Relaxed point defects in MnMg9O10 (Cmmm)

Each is one defect in a periodic cell, named by the atoms that it adds and removes. Nearby atoms may have rearranged, and its site needn't be the most stable one. Unless it was free, the lattice is the bulk crystal's, which may come from another functional.

One interstitial H atom (HMg18Mn2O20, net moment 1 μB), relaxed in r2SCAN with the lattice free:
41
Lattice="-10.8674 -2.0734 0.033 10.8684 6.2813 -4.2421 10.8915 -2.1314 -4.2391" pbc="T T T"
Mg 6.554 -0.01 -6.358
Mg 8.657 2.095 -6.362
Mg 13.139 2.057 -6.364
O 15.319 2.059 -6.413
O 13.062 4.179 -6.368
Mg 15.284 4.159 -6.385
O 8.702 0 -6.334
Mg 10.888 -0.014 -6.346
O 6.541 2.093 -6.345
O 10.884 2.095 -6.306
O 2.614 -0.079 -4.316
Mg 4.522 -0.021 -4.251
Mn 0.043 -4.176 -4.193
Mg 2.27 -2.097 -4.246
O 4.444 -2.149 -4.244
Mg 6.531 -2.127 -4.237
O 8.619 -2.102 -4.225
O 0.016 -2.044 -4.205
O 6.556 -0.013 -4.242
Mg 8.658 -0.029 -4.238
Mg 2.272 2.063 -4.248
O 4.42 2.106 -4.245
Mg 6.517 2.104 -4.241
O 8.573 2.093 -4.238
Mn 10.608 2.125 -4.205
O 2.266 4.194 -4.243
Mg 4.409 4.192 -4.246
O 6.551 4.195 -4.245
Mg 8.646 4.23 -4.24
O 10.757 4.217 -4.25
H 1.157 0.337 -3.863
Mg 2.277 -0.018 -2.161
O 2.185 2.068 -2.159
Mg -4.327 -2.088 -2.095
O -2.183 -2.092 -2.11
Mg 0 -2.081 -2.099
O -4.335 0.016 -2.102
Mg -2.229 0.019 -2.068
O -0.123 0.01 -2.074
O 4.423 -0.016 -2.124
Mg 4.403 2.09 -2.139
